Relaxed crystal structures

Cd2AlSbSe2 (P3m1), relaxed in r2SCAN+rVV10:
{"group": "P3m1", "cell": {"a": 4.324, "c": 10.581}, "sites": [["Cd", "1a", 0, 0, 0], ["Cd", "1b", "1/3", "2/3", 0.3369], ["Al", "1c", "2/3", "1/3", 0.656], ["Sb", "1a", 0, 0, 0.7369], ["Se", "1b", "1/3", "2/3", 0.0916], ["Se", "1c", "2/3", "1/3", 0.4248]]}

Hg2CdSe3 (Cc), relaxed in r2SCAN+rVV10:
{"group": "Cc", "cell": {"a": 7.507, "b": 13.003, "c": 7.514, "beta": 109.53}, "sites": [["Hg", "4a", 0.001, 0.0832, 0.0008], ["Hg", "4a", 0, 0.2505, 0.5], ["Cd", "4a", 0.5001, 0.0833, 0.4993], ["Se", "4a", 0.3737, 0.4163, 0.1246], ["Se", "4a", 0.377, 0.082, 0.1266], ["Se", "4a", 0.3762, 0.249, 0.6243]]}

Ag3Cd2In3Se8 (P-4), relaxed in r2SCAN+rVV10:
{"group": "P-4", "cell": {"a": 6.115, "c": 11.89}, "sites": [["Ag", "1a", 0, 0, 0], ["Ag", "2g", 0, 0.5, 0.2477], ["Cd", "1b", 0, 0, 0.5], ["Cd", "1d", 0.5, 0.5, 0.5], ["In", "1c", 0.5, 0.5, 0], ["In", "2g", 0, 0.5, 0.7518], ["Se", "4h", 0.2547, 0.2487, 0.1238], ["Se", "4h", 0.2519, 0.7539, 0.3721]]}
